Relaxed structures: R-3c FeBO3(10-14) on Pnma GeS(100)

1 cell of FeBO3(10-14) on 2 of GeS(100), with [1-210] along [001]; the film is strained by +0.5% and −4.4% in the plane and +1.7% along its normal. The learned potential PET-MAD placed the film on the substrate, for up to three pairs of terminations. DFT then relaxed up to 6 Å on each side of the interface, with the rest of the substrate held and the rest of the film rigid, and the same atoms of each slab alone.

The interface (14 B, 14 Fe, 20 Ge, 42 O and 20 S atoms), relaxed in r2SCAN+rVV10:
110
Lattice="0 4.4093 0 -7.2042 0 0 0 0 57.6" pbc="T T F"
Ge -4.503 2.646 6.748
Ge -0.901 2.646 6.748
S -6.301 4.247 7.059
S -2.699 4.247 7.059
S -4.499 2.056 9.09
S -0.897 2.056 9.09
Ge -6.3 0.457 9.391
Ge -2.698 0.457 9.391
Ge -4.503 3.83 12.113
Ge -0.9 3.83 12.113
S -6.304 2.235 12.408
S -2.702 2.235 12.408
S -4.503 0.03 14.478
S -0.9 0.03 14.478
Ge -6.304 1.626 14.773
Ge -2.702 1.626 14.773
Ge -4.503 2.784 17.372
Ge -0.9 2.784 17.372
S -6.304 4.379 17.668
S -2.702 4.379 17.668
S -4.503 2.174 19.737
S -0.9 2.174 19.737
Ge -6.304 0.579 20.033
Ge -2.702 0.579 20.033
Ge -4.503 3.83 22.632
Ge -0.9 3.83 22.632
S -6.304 2.235 22.927
S -2.702 2.235 22.927
S -4.503 0.03 24.997
S -0.9 0.03 24.997
Ge -6.304 1.626 25.292
Ge -2.702 1.626 25.292
Ge -4.491 2.695 27.999
Ge -0.903 2.692 27.987
S -6.303 4.29 28.218
S -2.694 4.288 28.356
S -4.512 2.084 30.342
S -0.869 2.099 30.333
Ge -6.303 0.454 30.601
Ge -2.681 0.563 30.694
O -6.795 1.133 33.16
O -3.193 2.529 33.154
O -4.161 0.486 33.808
O -0.543 3.183 33.813
B -0.521 1.806 33.868
B -4.122 1.865 33.866
Fe -2.37 3.975 34.013
Fe -5.972 4.101 34.062
O -1.429 1.163 34.708
O -5.033 2.501 34.713
O -6.23 0.296 35.89
O -2.627 3.372 35.87
O -3.525 0.987 36.63
Fe -1.714 1.81 36.631
Fe -5.309 1.859 36.643
O -7.13 2.676 36.633
B -7.133 4.034 36.68
B -3.523 4.038 36.669
O -0.815 0.289 37.475
O -4.408 3.38 37.474
O -5.607 1.157 38.571
O -2.016 2.508 38.563
O -2.903 0.485 39.374
B -6.516 1.825 39.363
B -2.915 1.851 39.368
O -6.53 3.192 39.358
Fe -4.716 4.041 39.366
Fe -1.115 4.041 39.366
O -0.208 1.163 40.166
O -3.827 2.515 40.161
O -5.003 0.303 41.28
O -1.389 3.362 41.288
O -2.312 0.988 42.076
Fe -4.101 1.837 42.083
Fe -0.498 1.836 42.083
O -5.889 2.689 42.091
B -2.298 4.03 42.08
B -5.901 4.055 42.086
O -6.813 0.31 42.879
O -3.195 3.368 42.883
O -4.376 1.157 44.006
O -0.785 2.508 43.998
O -1.671 0.485 44.809
B -5.285 1.825 44.797
B -1.683 1.851 44.803
O -5.299 3.192 44.793
Fe -7.088 4.041 44.801
Fe -3.484 4.041 44.8
O -6.181 1.163 45.601
O -2.595 2.515 45.596
O -3.779 0.304 46.654
O -0.181 3.367 46.652
B -4.692 4.049 47.429
B -1.091 4.034 47.428
O -1.086 0.984 47.482
Fe -2.905 1.812 47.482
Fe -6.506 1.863 47.481
O -4.689 2.689 47.48
O -5.614 0.316 48.188
O -2.011 3.358 48.189
O -3.195 1.128 49.376
O -6.796 2.549 49.378
Fe -2.288 3.963 50.004
Fe -5.889 4.124 50.004
O -0.505 0.525 50.235
B -4.138 1.772 50.218
B -0.536 1.905 50.22
O -4.107 3.152 50.238
O -5.065 1.093 50.915
O -1.466 2.582 50.914

The strained slab of R-3c FeBO3(10-14) alone (14 B, 14 Fe and 42 O atoms), relaxed in r2SCAN+rVV10:
70
Lattice="0 4.4093 0 -7.2042 0 0 0 0 30.72" pbc="T T F"
O -6.804 1.113 6.466
O -3.202 2.551 6.464
O -4.141 0.493 7.146
O -0.539 3.171 7.147
B -0.515 1.792 7.176
B -4.117 1.873 7.175
Fe -2.365 3.959 7.358
Fe -5.967 4.114 7.358
O -1.436 1.159 8.024
O -5.038 2.505 8.024
O -6.237 0.294 9.195
O -2.636 3.37 9.194
O -3.541 0.986 9.944
Fe -1.722 1.803 9.926
Fe -5.323 1.861 9.926
O -7.143 2.677 9.942
B -7.141 4.034 9.982
B -3.539 4.039 9.983
O -0.83 0.289 10.769
O -4.433 3.376 10.771
O -5.641 1.155 11.849
O -2.051 2.506 11.841
B -6.55 1.824 12.641
B -2.949 1.849 12.646
O -6.564 3.191 12.636
Fe -4.75 4.039 12.644
Fe -1.149 4.04 12.644
O -2.937 0.483 12.652
O -0.243 1.162 13.444
O -3.861 2.514 13.439
O -5.037 0.301 14.559
O -1.423 3.36 14.566
O -2.347 0.986 15.353
Fe -4.135 1.835 15.361
Fe -0.532 1.835 15.361
O -5.923 2.688 15.369
B -2.332 4.029 15.358
B -5.935 4.054 15.364
O -6.847 0.309 16.157
O -3.229 3.367 16.161
O -4.41 1.155 17.284
O -0.819 2.506 17.276
O -1.705 0.483 18.087
B -5.319 1.824 18.076
B -1.718 1.849 18.081
O -5.333 3.191 18.071
Fe -7.122 4.04 18.079
Fe -3.518 4.039 18.078
O -6.215 1.162 18.879
O -2.63 2.514 18.874
O -3.813 0.302 19.933
O -0.216 3.366 19.93
B -4.726 4.048 20.707
B -1.125 4.032 20.706
O -1.12 0.983 20.76
Fe -2.939 1.811 20.761
Fe -6.54 1.861 20.759
O -4.723 2.688 20.758
O -5.648 0.314 21.466
O -2.045 3.357 21.467
O -3.23 1.127 22.654
O -6.83 2.547 22.657
Fe -2.322 3.962 23.282
Fe -5.924 4.123 23.282
O -0.539 0.524 23.514
B -4.172 1.771 23.497
B -0.57 1.904 23.498
O -4.142 3.15 23.516
O -5.099 1.092 24.193
O -1.5 2.581 24.192
